Relaxed structures: Os3Ga on amorphous HfSiO4

The learned potential PET-MAD made the oxide and the electrode by melting and quenching. DFT then relaxed the atoms toward forces of 0.1 eV/Å.

A periodic stack of oxide and electrode (Ga20Hf19O76Os59Si19), relaxed in r2SCAN:
193
Lattice="10.5 0 0 0 10.5 0 0 0 27.5458" pbc="T T T"
Si 9.577 1.461 0.244
O 1.437 8.926 0.311
O 6.558 7.122 0.466
Hf 8.618 8.081 0.699
O 4.469 8.934 0.763
O 9.526 6.383 1.001
O 5.184 4.714 1.326
O 3.212 6.5 1.346
Hf 5.148 0.575 1.398
Si 5.771 8.209 1.4
O 6.81 9.494 1.448
O 2.972 0.64 1.6
O 9.713 1.325 1.835
O 2.568 3.941 1.8
O 9.56 9.312 1.95
Hf 1.014 10.154 1.884
Si 3.675 5.105 1.968
O 8.016 4.457 2.089
O 6.923 1.498 2.352
Si 8.987 5.72 2.376
O 4.696 2.278 2.497
Hf 6.388 3.496 2.666
Hf 2.765 2.24 2.814
O 8.071 7.06 2.8
O 5.593 7.715 2.93
Hf 8.292 0.217 3.053
O 1.708 8.779 3.074
O 1.182 0.942 3.532
O 10.116 5.487 3.475
O 3.965 5.211 3.56
Si 6.974 7.723 3.841
O 7.449 9.216 4.122
O 6.413 4.136 4.486
O 8.765 1.191 4.645
Si 1.933 8.409 4.637
O 3.111 1.864 4.751
O 3.22 7.425 4.846
Si 3.463 5.827 4.989
Si 1.875 0.869 5.067
O 6.831 6.715 5.072
O 0.632 7.636 5.211
Hf 0.217 5.722 5.336
O 2.066 5.112 5.399
O 2.22 9.824 5.4
Si 6.252 5.293 5.63
O 9.387 4.008 5.663
O 4.688 5.493 5.998
O 0.853 1.504 6.118
Hf 9.489 1.903 6.302
O 7.166 4.93 6.913
Si 8.733 4.574 7.087
O 9.727 5.884 7.225
O 8.979 3.232 7.939
Ga 8.746 0.091 8.228
Ga 6.525 8.6 8.212
Ga 1.269 8.707 8.825
Ga 2.958 0.39 8.864
Ga 6.106 1.912 8.931
Os 10.223 6.681 9.117
Ga 2.794 4.554 9.344
Ga 10.27 2.825 9.511
Os 8.861 8.537 9.709
Os 0.571 0.49 9.771
Os 4.432 8.759 9.798
Os 6.78 10.284 10.153
Os 4.87 3.579 10.339
Os 4.647 6.178 10.542
Os 2.27 7.02 10.467
Os 0.593 4.864 10.586
Os 6.679 7.591 10.737
Os 4.48 0.87 10.801
Os 8.941 0.938 10.871
Os 2.361 2.385 10.875
Os 2.464 9.665 11.214
Os 8.883 6.238 11.371
Ga 0.055 8.944 11.465
Os 6.688 2.161 11.588
Os 8.929 3.58 11.572
Os 6.727 4.845 11.564
Os 2.852 4.644 12.088
Os 5.446 9.396 12.125
Ga 0.68 1.197 12.443
Os 8.009 9.588 12.412
Ga 3.746 7.566 12.508
Os 4.408 2.67 12.734
Ga 1.061 6.502 12.729
Os 0.647 3.776 13.006
Os 7.068 7.104 13.155
Os 3.601 0.323 13.302
Os 8.674 1.583 13.287
Os 5.017 5.313 13.292
Os 9.582 7.856 13.564
Os 1.427 9.461 13.659
Os 7.135 3.527 13.787
Os 9.044 5.263 13.791
Os 6.194 0.733 13.926
Os 2.846 3.766 14.531
Os 4.933 8.957 14.647
Os 9.714 10.261 14.667
Os 2.82 7.377 14.781
Os 1.568 1.525 14.931
Os 7.456 8.918 14.913
Os 9.667 3.213 15.142
Os 0.699 5.511 15.214
Os 5.81 6.513 15.396
Os 4.17 1.687 15.517
Os 5.293 3.995 15.621
Os 0.569 8.11 15.686
Os 2.834 9.837 15.742
Ga 7.919 1.238 15.942
Os 8.722 6.866 15.862
Os 7.703 4.629 16.137
Os 3.281 5.476 16.328
Os 5.999 10.216 16.617
Os 1.3 3.527 16.776
Os 10.471 0.958 16.85
Os 4.215 7.824 16.939
Os 8.83 9.464 17.016
Os 6.353 2.538 17.349
Os 2.438 1.21 17.545
Os 9.069 2.872 17.633
Ga 9.992 5.198 17.622
Os 1.586 6.775 17.622
Ga 6.799 7.851 17.553
Ga 3.787 3.422 17.817
Os 5.63 5.452 17.795
Os 1.073 9.386 17.777
Ga 9.755 7.623 18.312
Ga 4.796 1.064 18.409
Ga 3.45 9.487 18.604
Ga 7.459 4.192 18.918
Ga 0.613 2.3 19.04
O 5.236 5.987 19.938
O 6.324 8.698 20.422
Si 6.035 7.139 20.741
O 3.74 9.92 20.705
O 2.001 5.733 21.333
O 4.67 3.591 21.424
O 7.387 6.569 21.489
Hf 3.93 5.475 21.563
O 7.378 2.959 21.693
O 1.223 9.726 21.67
Si 2.638 10.453 21.742
O 9.934 6.293 21.913
O 4.845 7.331 21.897
O 8.955 8.77 21.929
Hf 5.375 9.528 21.948
O 5.774 1 21.993
Si 5.793 2.656 22.043
O 2.465 1.523 22.085
O 0.424 3.824 22.213
Si 8.661 7.211 22.225
Si 0.736 5.401 22.272
O 9.838 1.247 22.784
Hf 10.284 9.741 22.97
O 3.474 9.818 23.124
Hf 8.076 2.095 23.311
Hf 1.122 2.342 23.279
O 3.813 5.375 23.511
O 6.362 8.8 23.571
O 5.983 2.904 23.684
O 1.028 5.75 23.864
O 8.491 7.257 23.918
O 0.513 8.443 24.322
O 1.488 0.441 24.43
O 8.967 3.254 24.574
Si 7.082 7.866 24.647
Si 3.061 10.409 24.603
O 1.948 3.346 24.719
O 7.148 1.03 24.928
O 4.054 1.079 24.978
O 9.437 10.354 24.951
Hf 2.826 5.092 25.104
O 6.521 6.533 25.301
Hf 10.391 6.704 25.28
Hf 5.422 2.357 25.56
O 2.817 9.284 25.75
Si 8.034 10.442 25.743
O 7.384 8.945 25.898
O 4.418 4.02 26.045
O 9.183 5.349 26.05
Si 8.631 3.858 26.052
Hf 0.707 9.67 26.055
O 7.007 3.825 26.337
O 1.6 6.483 26.279
O 4.125 6.501 26.274
O 9.794 8.223 26.618
Hf 5.752 5.494 26.787
O 8.38 0.45 27.247
O 9.348 2.927 27.178
O 0.468 0.764 27.299
O 5.513 1.384 27.324
Hf 2.959 7.702 27.373

A periodic stack of oxide and electrode (Ga20Hf19O76Os59Si19), relaxed in r2SCAN:
193
Lattice="10.5 0 0 0 10.5 0 0 0 27.3615" pbc="T T T"
O 0.976 3.619 0.234
O 2.076 9.631 0.32
O 4.679 10.471 0.276
O 8.41 0.11 0.358
O 3.471 4.447 0.375
O 1.386 6.647 0.364
O 2.911 1.821 0.766
O 7.122 7.875 0.802
Si 2.38 3.391 0.939
Hf 5.359 8.621 0.923
Hf 0.798 8.46 1.164
O 9.509 2.199 1.488
Hf 8.205 6.385 1.467
Si 9.218 0.638 1.659
O 5.448 2.96 1.71
Hf 4.589 1.257 1.908
O 9.157 4.575 1.93
O 6.542 5.425 2.029
O 0.024 10.264 2.034
O 5.997 10.253 2.396
O 2.348 3.516 2.541
O 9.625 7.556 2.509
O 4.414 7.911 2.501
Si 6.029 4.088 2.768
O 8.356 0.634 3.058
O 2.041 8.959 3.071
Hf 9.174 3.23 3.467
O 7.231 3.296 3.48
Si 7.115 10.181 3.579
O 3.855 1.107 3.723
Si 3.375 8.162 3.662
O 7.609 8.647 3.766
O 0.661 1.939 3.939
Si 1.57 3.346 3.928
O 4.865 4.441 3.854
O 0.417 4.47 4.043
Si 9.106 8.029 4.016
Hf 0.948 10.379 4.074
O 2.793 6.841 4.385
O 10 9.227 4.606
O 6.582 0.323 4.941
O 9.043 6.722 4.939
O 4.054 9.07 4.852
O 2.68 3.403 5.082
Si 4.192 4.027 5.269
O 9.026 3.65 5.422
Hf 4.827 0.956 5.456
O 1.875 10.037 5.76
O 5.041 2.835 5.945
Hf 9.96 5.267 5.894
Si 2.752 6.412 5.967
O 3.979 5.362 6.172
O 1.32 5.831 6.326
Si 3.207 9.275 6.292
O 3.02 7.771 6.862
O 4.152 10.366 6.992
Ga 9.215 5.526 8.667
Ga 5.195 2.179 8.967
Ga 9.063 8.155 9.02
Ga 1.784 1.174 9.08
Ga 6.53 6.949 9.122
Ga 4.684 5.19 9.222
Ga 0.926 4.503 9.317
Ga 9.024 0.429 9.454
Ga 2.022 7.383 9.489
Os 3.031 3.228 9.553
Ga 7.344 4.194 9.745
Os 0.656 9.475 9.678
Os 7.228 1.799 10.404
Os 3.043 9.628 10.433
Ga 5.859 10.168 10.532
Os 2.878 5.535 10.937
Os 10.171 6.852 10.94
Os 4.715 7.861 10.853
Os 3.624 1.318 11.212
Os 9.55 4.433 11.154
Os 7.52 7.981 11.164
Os 4.99 3.533 11.369
Os 1.164 2.977 11.519
Os 6.116 5.792 11.572
Os 9.68 9.416 11.611
Os 9.344 1.666 11.955
Os 1.215 0.54 12.111
Ga 1.864 8.17 12.137
Os 7.456 3.543 12.404
Os 5.916 1.365 12.683
Ga 1.038 5.561 12.85
Ga 7.492 9.903 12.848
Os 8.39 6.136 12.928
Os 4.238 9.326 12.963
Os 3.017 3.81 13.092
Os 3.742 6.589 13.087
Os 6.085 7.561 13.407
Os 10.235 7.874 13.501
Os 9.817 3.736 13.639
Os 3.612 1.228 13.731
Os 5.465 4.691 13.738
Os 9.918 10.401 14.003
Os 8.051 1.76 14.253
Os 1.25 2.06 14.321
Os 2.01 9.804 14.405
Os 5.886 10.141 14.892
Os 7.604 4.197 15.023
Os 1.749 7.082 14.965
Os 8.029 8.195 14.997
Os 5.707 2.174 15.213
Os 1.151 4.514 15.394
Os 9.52 6.054 15.38
Os 4.158 8.228 15.363
Os 3.406 3.101 15.504
Os 3.762 5.569 15.451
Os 6.235 6.358 15.811
Ga 9.929 1.724 15.977
Os 10.454 8.588 15.958
Os 3.446 0.598 16.287
Os 8.256 10.264 16.433
Os 7.656 2.404 16.919
Os 1.614 2.212 17.07
Os 5.513 4.133 17.053
Os 6.216 8.629 17.092
Os 5.779 0.597 17.347
Os 1.408 10.094 17.294
Os 8.14 4.872 17.378
Os 8.592 7.465 17.415
Os 1.815 7.265 17.489
Os 2.725 4.683 17.601
Os 0.205 5.344 17.571
Os 4.312 6.698 17.621
Os 3.737 9.129 17.829
Ga 4.013 2.434 18.206
Os 9.864 0.623 18.291
Ga 9.786 3.137 18.357
Ga 6.541 6.29 18.615
Ga 10.414 8.582 18.774
Ga 7.759 9.76 18.874
O 10.359 0.737 20.497
O 0.316 8.668 20.709
O 9.723 3.303 21.023
O 4.427 2.318 21.088
O 7.186 4.27 21.232
O 9.354 5.967 21.208
O 1.707 2.103 21.426
Si 0.069 2.054 21.641
Si 8.732 4.515 21.589
Si 10.215 9.996 21.603
Si 3.193 1.718 21.942
Hf 5.477 3.739 22.083
O 8.949 8.964 22.092
Hf 0.009 7.232 22.171
O 3.307 0.137 22.28
O 4.243 5.207 22.292
O 2.055 7.578 22.506
O 9.68 0.962 22.629
O 0.791 9.83 22.902
O 0.885 5.321 23.001
O 8.911 4.414 23.218
O 3.449 2.57 23.342
O 0.404 2.759 23.442
Hf 2.84 5.965 23.416
Hf 2.747 9.256 23.533
O 6.535 9.964 23.539
Si 10.399 4.269 23.829
O 6.851 7.067 23.838
Hf 8.045 8.659 23.789
O 6.134 3.5 23.913
O 9.746 7.398 24.105
O 4.175 7.565 24.07
Hf 0.238 0.852 24.458
Si 5.595 7.221 24.841
Si 3.119 2.904 24.889
O 4.229 10.305 24.92
O 2.968 4.522 24.965
Si 5.838 10.137 24.97
O 9.005 10.052 25.043
O 1.7 10.011 25.091
O 1.88 6.812 25.176
O 1.912 1.94 25.415
O 10.363 4.62 25.395
O 5.367 5.825 25.675
O 6.088 8.622 25.673
O 6.765 0.715 25.808
Hf 5.901 3.828 25.787
O 9.493 1.757 25.948
O 4.363 2.481 25.855
Hf 10.477 6.78 25.958
Si 8.359 0.583 26.17
Hf 2.979 0.395 26.549
O 7.543 3.483 26.705
Hf 3.037 6.096 26.725
O 10.072 8.375 27.018
O 9.034 5.823 27.104
O 4.12 7.604 27.151
Hf 9.484 3.748 27.34

A periodic stack of oxide and electrode (Ga20Hf19O76Os59Si19), relaxed in r2SCAN:
193
Lattice="10.5 0 0 0 10.5 0 0 0 27.0792" pbc="T T T"
Hf 1.393 1.912 0.242
O 5.704 9.367 0.199
O 9.966 1.748 0.352
O 3.408 5.302 0.556
Si 2.015 8.782 0.636
Hf 10.09 6.249 0.852
O 1.083 7.582 1.096
O 8.062 9.611 1.204
O 1.246 10.192 1.211
O 3.466 8.868 1.353
O 5.419 7.077 1.537
Si 5.063 8.659 1.515
O 8.641 7.002 1.809
O 2.296 2.458 1.893
O 5.061 3.455 1.883
O 7.909 3.017 1.974
O 0.25 4.924 2.149
Hf 4.357 5.611 2.217
Si 3.713 2.62 2.575
Si 6.51 3.437 2.688
Si 0.614 10.192 2.812
Hf 8.147 8.553 2.945
O 5.749 9.23 2.883
O 4.311 1.229 3.023
O 10.426 1.118 3.103
O 10.048 9.046 3.156
O 6.468 4.971 3.257
O 3.196 6.639 3.382
O 3.489 3.864 3.657
Si 0.065 5.021 3.742
O 1.948 9.986 3.714
Hf 8.665 1.714 3.783
O 6.534 2.32 3.831
O 7.733 10.485 3.988
O 8.993 4.836 4.105
Hf 5.668 0.377 4.18
O 0.678 6.427 4.305
O 7.577 7.12 4.39
O 0.916 3.825 4.458
Si 7.552 5.526 4.512
Si 2.243 6.671 4.692
Si 2.453 3.892 4.995
Si 2.559 9.656 5.159
O 4.105 10.162 5.308
O 2.416 8.069 5.472
O 8.637 2.245 5.59
O 2.685 5.385 5.611
O 7.056 4.717 5.819
O 2.866 2.65 5.862
O 5.826 1.325 6.027
O 1.894 0.035 6.351
Hf 7.053 2.853 6.689
Hf 3.937 1.343 6.924
O 5.118 3.238 7.613
Ga 1.537 9.672 7.952
Ga 8.954 10.354 8.122
Ga 7.662 7.99 8.152
Ga 0.162 2.19 8.873
Ga 5.07 4.797 8.892
Ga 0.509 6.202 8.999
Os 6.475 10.102 8.963
Os 4.028 10.009 9.118
Os 8.044 2.062 9.173
Os 5.335 1.868 9.28
Os 10.272 8.635 9.427
Os 2.661 2.108 9.539
Os 5.155 7.729 9.479
Os 7.398 5.997 9.605
Os 2.506 8.047 9.622
Os 9.354 4.214 9.83
Os 1.507 0.09 10.281
Os 1.393 4.173 10.284
Os 6.712 3.704 10.522
Os 3.473 5.957 10.513
Os 9.555 0.393 10.671
Os 7.482 8.515 10.724
Os 4.176 3.466 11.137
Os 9.2 6.585 11.121
Os 6.854 0.603 11.34
Os 4.216 0.772 11.327
Os 1.218 6.781 11.545
Os 5.831 6.414 11.664
Ga 8.566 2.619 11.83
Os 0.696 2.108 11.877
Os 10.037 8.777 12.018
Os 5.261 8.883 11.989
Os 2.496 9.126 12.066
Os 10.288 4.543 12.384
Os 2.469 4.628 12.668
Ga 7.68 4.972 12.745
Os 5.786 2.547 12.82
Os 3.551 6.918 12.905
Os 3.033 2.109 13.106
Os 9.32 0.697 13.264
Os 7.549 9.228 13.295
Os 5.309 0.208 13.723
Os 5.129 4.928 13.768
Os 8.89 7.067 13.848
Os 1.107 7.93 13.848
Os 1.391 0.266 13.864
Os 5.762 7.389 14.219
Os 0.763 2.939 14.328
Os 8.425 2.954 14.39
Ga 0.594 5.534 14.597
Os 3.319 9.098 14.681
Ga 9.782 9.355 14.91
Os 7.416 0.685 15.075
Os 3.246 3.766 15.146
Os 6.022 2.978 15.33
Os 7.443 5.312 15.268
Os 3.509 1.084 15.415
Ga 3.328 6.514 15.485
Os 7.632 8.411 15.837
Os 9.954 1.34 15.879
Os 5.389 9.798 16.175
Os 9.788 4.026 16.314
Os 1.278 7.743 16.347
Os 5.167 5.21 16.415
Os 9.554 6.556 16.448
Os 1.572 10.233 16.442
Os 1.617 2.594 16.851
Ga 5.689 7.464 17.25
Os 5.755 1.471 17.311
Ga 7.97 2.688 17.346
Ga 1.398 5.174 17.387
Os 9.868 9.16 17.401
Ga 3.401 8.757 17.481
Ga 7.8 10.498 17.564
Ga 4.012 3.402 17.714
Ga 7.514 5.205 17.837
Os 3.441 0.909 17.89
Ga 0.341 0.862 18.338
Ga 8.171 7.606 18.356
O 1.875 5.828 19.06
Si 1.237 6.289 20.423
O 0.628 7.778 20.516
O 3.89 0.035 20.93
O 0.176 5.135 20.991
O 6.601 9.501 20.973
O 9.261 9.442 21.275
O 2.149 2.22 21.434
O 1.284 10.169 21.36
O 4.62 7.936 21.47
Si 5.037 9.485 21.523
Si 2.534 0.654 21.643
O 2.35 6.107 21.629
O 8.059 7.109 21.56
Si 0.27 8.928 21.615
Si 7.879 8.721 21.673
O 7.291 4.258 21.818
Hf 8.844 5.315 22.054
Hf 1.803 4.082 22.277
O 3.888 4.441 22.352
Hf 3.971 6.647 22.834
O 9.966 3.514 22.895
O 8.4 1.103 23.02
Hf 5.685 3.945 23.008
O 0.272 8.288 23.112
O 5.15 9.996 23.067
O 2.779 0.548 23.309
O 6.059 2.111 23.34
O 7.573 8.908 23.305
O 5.783 5.958 23.539
O 2.909 8.304 23.523
Si 9.463 2.108 23.597
O 0.806 5.47 23.649
O 0.307 1.249 23.836
Hf 6.781 0.404 23.964
O 2.221 3.074 24.048
O 8.518 5.748 24.037
Si 1.832 1.504 24.252
Hf 7.048 7.322 24.439
Hf 1.348 7.311 24.49
O 3.038 6.033 24.668
O 5.275 8.195 24.845
Hf 3.866 9.554 24.787
O 8.956 2.811 25.014
O 4.88 3.717 25.015
Hf 10.025 4.693 25.032
O 4.938 0.807 25.283
O 2.045 0.862 25.706
O 7.575 0.033 25.774
Si 5.022 2.313 25.933
Hf 3.064 4.427 25.918
O 0.125 6.491 25.896
O 2.279 8.698 26.071
O 7.701 7.931 26.179
O 1.153 3.735 26.29
O 6.435 2.455 26.684
O 3.646 2.584 26.767
O 9.009 4.667 26.866
Si 7.32 9.373 26.889
Hf 8.379 2.772 27.027

A periodic stack of oxide and electrode (Ga20Hf19O76Os59Si19), relaxed in r2SCAN:
193
Lattice="10.5 0 0 0 10.5 0 0 0 27.0069" pbc="T T T"
O 8.918 2.374 0.208
O 3.568 3.731 0.252
Si 0.017 2.323 0.389
O 0.486 0.763 0.501
O 9.525 7.218 0.524
O 3.288 0.126 0.729
Hf 4.609 1.96 0.828
O 6.326 2.94 0.883
O 1.518 5.288 0.895
Si 7.875 3.184 1.149
O 8.283 4.725 1.164
Hf 0.751 7.043 1.297
O 6.788 7.862 1.26
O 9.174 9.663 1.48
Si 0.082 10.312 1.739
O 0.479 2.952 1.838
O 1.338 9.16 1.815
O 3.681 5.824 2.01
O 5.861 0.607 2.068
Hf 8.249 6.477 2.087
Si 2.93 9.782 2.079
Hf 2.465 3.97 2.221
O 4.062 8.684 2.224
O 3.406 2.311 2.367
O 8.178 2.314 2.614
O 10.129 6.44 2.915
Si 6.811 1.417 3.112
O 0.087 0.573 3.165
Hf 5.769 8.75 3.308
O 2.665 10.496 3.535
O 7.426 5.416 3.56
Si 3.703 6.183 3.627
O 7.799 8.029 3.668
Hf 10.248 2.646 3.811
O 1.171 4.173 3.832
O 2.19 6.78 3.931
O 7.39 0.179 4.016
O 6.045 2.503 3.99
O 5 7.046 4.016
O 3.615 4.596 4.137
O 4.909 9.794 4.72
O 9.398 4.207 4.795
Hf 0.519 5.94 4.795
O 10.282 8.512 4.914
Si 3.576 0.149 4.98
Si 8.008 5.075 4.998
Si 8.693 8.087 5.038
O 1.15 1.997 5.105
Hf 0.692 10.409 5.062
O 3.883 1.692 5.353
O 9.408 0.867 5.497
O 8.839 6.497 5.528
Si 7.9 0.253 5.607
Hf 2.575 3.512 5.611
Hf 5.762 2.741 5.909
O 6.963 4.345 5.94
O 2.408 10.053 5.936
O 7.976 9.167 6.016
O 1.481 5.048 6.23
O 6.886 1.178 6.417
O 4.21 3.762 6.743
Ga 8.56 4.132 8.377
Ga 4.83 6.733 8.482
Ga 4.233 3.212 8.655
Ga 1.258 5.857 8.895
Ga 6.277 0.209 9.183
Os 4.368 9.082 9.244
Os 7.057 6.333 9.546
Os 3.653 0.97 9.63
Os 1.889 9.356 9.725
Os 1.217 1.406 9.911
Os 9.539 6.024 9.907
Os 8.198 1.771 10.047
Os 2.299 3.766 10.037
Os 10.234 3.502 10.14
Os 3.082 6.767 10.275
Os 4.98 4.893 10.357
Os 9.8 10.227 10.371
Os 5.719 2.346 10.633
Os 7.534 4.212 10.7
Os 8.489 8.091 10.728
Os 5.912 8.262 10.866
Os 0.612 7.848 11.272
Os 0.884 5.355 11.681
Os 7.259 10.255 11.652
Os 3.379 8.755 11.807
Ga 2.308 2.129 12.03
Os 1.263 10.28 12.031
Ga 4.68 0.625 12.139
Os 10.032 1.749 12.172
Ga 7.234 6.247 12.293
Os 3.184 4.576 12.379
Os 4.721 6.622 12.518
Os 7.499 2.114 12.555
Os 9.338 4.231 12.576
Os 5.762 4.06 12.711
Os 9.443 9.655 12.839
Ga 9.754 6.752 13.27
Os 5.457 9.049 13.502
Os 3.901 2.542 13.9
Os 1.072 8.436 13.921
Os 1.777 5.876 14.108
Os 7.768 8.046 14.08
Os 3.014 10.381 14.113
Os 1.23 3.192 14.196
Os 7.605 0.202 14.365
Os 0.499 0.623 14.425
Os 3.42 7.803 14.412
Os 9.166 2.571 14.508
Os 7.718 5.032 14.547
Os 4.174 5.096 14.742
Os 6.511 2.83 14.932
Ga 5.215 0.712 15.164
Os 10.159 4.919 15.203
Os 5.826 6.834 15.283
Os 9.666 9.184 15.516
Os 2.369 1.638 15.989
Os 4.708 9.049 16.163
Os 8.397 6.832 16.317
Os 0.5 7.137 16.327
Os 2.028 9.454 16.33
Os 4.431 3.1 16.448
Os 2.07 4.667 16.425
Os 8.5 1.111 16.598
Os 0.178 2.76 16.581
Ga 7.337 9.268 16.802
Os 6.684 4.713 16.872
Ga 2.999 7.193 17.093
Ga 0.133 0.215 17.45
Os 6.528 2.132 17.504
Os 4.328 0.73 17.637
Os 6.002 7.225 17.742
Ga 4.385 5.232 17.761
Os 10.03 5.171 17.763
Ga 8.573 3.278 18.192
Ga 2.669 2.692 18.402
Ga 2.255 0.013 18.741
Ga 8.013 6.224 18.829
Ga 5.119 9.22 18.814
Ga 0.942 4.128 19.428
O 10.334 8.751 20.042
O 8.018 10.105 20.579
O 6.355 1.636 20.717
O 4.554 3.562 20.846
Si 9.518 9.814 20.985
Si 0.496 7.966 21.334
Si 6.83 0.297 21.449
O 1.195 3.957 21.398
O 0.422 6.409 21.432
O 10.412 0.513 21.54
O 5.577 9.738 21.533
Si 5.814 2.899 21.586
O 7.112 3.845 21.892
O 1.74 8.756 21.939
Hf 2.987 3.278 22.045
O 2.691 1.309 22.303
O 9.655 8.653 22.298
O 3.323 5.232 22.68
Hf 1.379 0.071 22.813
O 4.481 7.616 22.816
Si 5.49 8.867 22.895
O 7.345 0.612 22.951
O 5.186 2.427 23.043
Hf 0.503 5.124 22.97
O 6.964 8.293 23.174
O 8.951 5.919 23.491
Si 4.362 6.133 23.469
Hf 7.506 4.445 23.675
O 1.78 3.627 23.895
O 9.806 3.606 23.86
O 5.792 5.512 23.878
Hf 8.661 7.828 23.907
O 5.02 9.907 24.086
O 0.942 6.738 24.228
O 0.617 1.174 24.312
Hf 6.34 1.317 24.533
Si 0.546 2.756 24.537
O 2.346 9.093 24.689
O 7.214 3.007 24.934
O 3.481 6.502 24.912
Si 2.094 7.499 25.016
O 9.582 8.988 25.223
O 7.346 7.622 25.789
Hf 3.89 9.929 25.762
O 4.641 1.289 25.875
O 7.229 0.108 25.955
O 0.695 3.034 26.148
O 4.899 8.476 26.508
O 2.076 7.413 26.662
Hf 8.36 9.233 26.679
Si 6.087 7.427 26.811
O 5.466 5.964 26.899
Hf 3.516 5.658 26.957

A periodic stack of oxide and electrode (Ga20Hf19O76Os59Si19), relaxed in r2SCAN:
193
Lattice="10.5 0 0 0 10.5 0 0 0 28.0599" pbc="T T T"
O 9.996 2.522 0.206
O 4.365 8.145 0.246
Si 5.652 3.615 0.91
O 6.83 4.753 0.899
O 9.429 10.14 0.86
O 4.178 4.342 1.05
Hf 0.733 6.337 1.165
O 2.823 6.313 1.45
Si 1.655 9.453 1.517
O 9.534 5.366 1.567
Hf 9.9 1.421 1.74
O 7.689 7.259 1.661
Si 4.522 8.621 1.837
Hf 7.725 9.302 1.884
O 1.516 4.216 1.974
O 0.627 8.264 2.017
Si 3.024 4.825 2.114
O 5.786 9.595 2.059
O 1.106 0.327 2.21
O 5.959 2.772 2.247
O 3.099 9.299 2.22
O 8.014 1.097 2.504
O 4.731 7.371 2.827
Hf 7.715 5.656 2.978
Si 7.226 2.372 3.191
O 8.311 3.625 3.201
O 0.963 6.239 3.279
O 0.149 2.261 3.499
O 8.834 8.882 3.491
Hf 0.058 4.398 3.555
O 3.61 4.683 3.607
O 3.406 1.359 4.049
Hf 10.379 7.817 3.972
Hf 1.539 0.941 4.229
O 9.231 6.007 4.224
O 6.366 5.666 4.351
O 6.574 2.041 4.609
Hf 4.839 6.806 4.682
O 1.15 9.284 4.678
O 1.401 4.125 4.996
Si 2.948 4.559 5.172
Hf 4.764 1.836 5.367
O 5.429 8.406 5.595
O 3.29 6.046 5.68
O 3.846 3.466 5.944
O 1.51 0.668 6.178
Si 1.562 9.536 6.33
O 3.083 9.03 6.505
O 4.939 0.352 6.581
Si 4.668 9.264 6.754
O 0.554 8.721 7.227
O 5.146 8.676 8.175
Ga 6.918 8.104 8.855
Ga 0.647 8.634 9.15
Ga 9.134 4.848 9.287
Ga 8.219 1.109 9.526
Ga 5.685 4.992 9.499
Ga 3.634 1.146 9.617
Ga 4.425 8.945 10.045
Ga 3.151 4.962 10.076
Os 8.734 9.061 10.136
Os 7.393 3.37 10.393
Os 10.465 0.394 10.605
Os 0.793 4.773 10.634
Os 10.065 6.866 10.704
Os 4.74 2.967 10.799
Os 7.382 6.421 10.757
Os 2.28 9.983 10.843
Os 9.888 2.749 10.947
Os 2.286 7.446 10.864
Os 6.355 1.034 11.316
Os 1.988 2.405 11.382
Os 4.678 6.65 11.371
Os 6.479 8.801 11.46
Os 8.829 4.815 12.13
Os 0.122 8.886 12.187
Os 3.929 0.776 12.344
Os 6.159 4.636 12.303
Os 8.481 10.319 12.362
Os 3.5 4.141 12.745
Os 4.129 8.755 12.838
Os 8.019 2.487 12.891
Os 1.158 6.615 12.966
Os 8.896 7.205 13.035
Os 0.039 1.406 13.064
Os 0.784 3.997 13.098
Os 6.331 6.972 13.386
Os 5.439 2.446 13.538
Os 1.89 10.054 13.532
Os 6.181 10.347 13.55
Os 3.436 6.519 13.712
Os 2.361 2.088 13.957
Os 7.707 4.733 14.373
Os 0.096 8.376 14.69
Os 5.107 4.685 14.791
Os 10.013 5.632 14.755
Os 4.046 0.252 14.909
Os 8.431 0.727 14.891
Os 7.949 8.69 14.89
Os 9.668 3.087 14.994
Os 2.372 4.502 15.212
Ga 5.243 8.447 15.237
Os 0.444 0.551 15.514
Os 2.698 8.673 15.558
Os 6.862 2.648 15.828
Os 4.096 2.593 15.938
Os 6.578 6.447 16
Os 6.315 0.072 16.192
Os 3.937 6.447 16.269
Ga 1.307 6.569 16.27
Os 1.527 2.494 16.613
Os 8.432 4.65 16.886
Ga 9.176 7.214 16.851
Os 9.035 9.845 17.006
Os 2.874 0.235 17.23
Os 9.296 1.95 17.217
Os 5.466 4.455 17.391
Os 0.821 8.848 17.351
Os 6.753 8.453 17.557
Ga 0.236 4.328 17.788
Os 5.434 1.742 17.971
Os 2.664 5.073 18.113
Os 3.284 8.176 18.098
Ga 0.609 0.688 18.446
Ga 3.228 2.665 18.527
Ga 7.501 0.412 18.644
Ga 7.418 3.074 18.588
Ga 7.428 6.134 18.565
Ga 4.925 9.89 18.652
Ga 5.016 6.568 18.834
Ga 1.238 6.944 18.942
Hf 3.466 4.836 20.755
O 5.098 5.976 20.859
O 9.739 9.527 20.901
O 7.919 7.385 21.267
O 1.893 1.253 21.435
Hf 0.018 0.717 21.595
O 3.775 3.089 21.618
Si 9.287 8.171 21.644
O 0.032 7.112 21.651
O 9.288 2.224 21.808
O 7.582 4.344 21.921
O 2.083 5.557 21.911
Hf 6.659 6.052 22.192
Si 3.146 1.773 22.315
O 10.182 4.587 22.44
Si 8.901 3.622 22.514
Si 0.641 5.879 22.516
O 4.234 0.578 22.573
O 9.094 8.711 23.192
O 6.427 8.962 23.38
O 0.329 0.246 23.502
O 5.197 5.785 23.578
O 2.632 2.113 23.833
O 6.828 1.331 23.885
O 7.642 6.66 23.923
Si 7.763 8.238 23.931
Hf 5.412 0.038 24
O 8.544 3.331 24.118
O 0.746 6.278 24.099
O 3.226 4.485 24.619
Si 7.173 2.639 24.765
O 5.858 3.581 24.835
Si 4.816 4.857 24.799
Si 2.421 3.147 25.04
Si 0.692 10.32 24.977
O 0.854 3.311 25.336
O 2.256 10.303 25.351
O 0.198 8.788 25.477
O 7.931 8.836 25.518
O 4.753 0.863 25.752
Hf 0.841 6.904 25.884
O 5.293 8.952 25.918
O 10.215 0.588 26.104
O 7.803 2.253 26.2
O 2.737 7.603 26.152
Hf 9.682 2.936 26.338
O 4.798 5.448 26.334
O 3.101 2.733 26.478
Si 6.671 8.488 26.59
O 9.223 4.844 26.691
Hf 3.441 9.606 26.756
Si 4.294 1.789 27.005
O 6.868 6.954 26.965
Hf 9.424 9.421 27.042
O 1.586 5.742 27.413
Hf 3.576 6.368 27.499
O 9.892 7.386 27.574
O 5.484 2.661 27.696
O 7.399 9.358 27.783
Hf 8.223 5.934 27.943
O 3.734 0.641 28.005
O 1.664 9.33 27.98
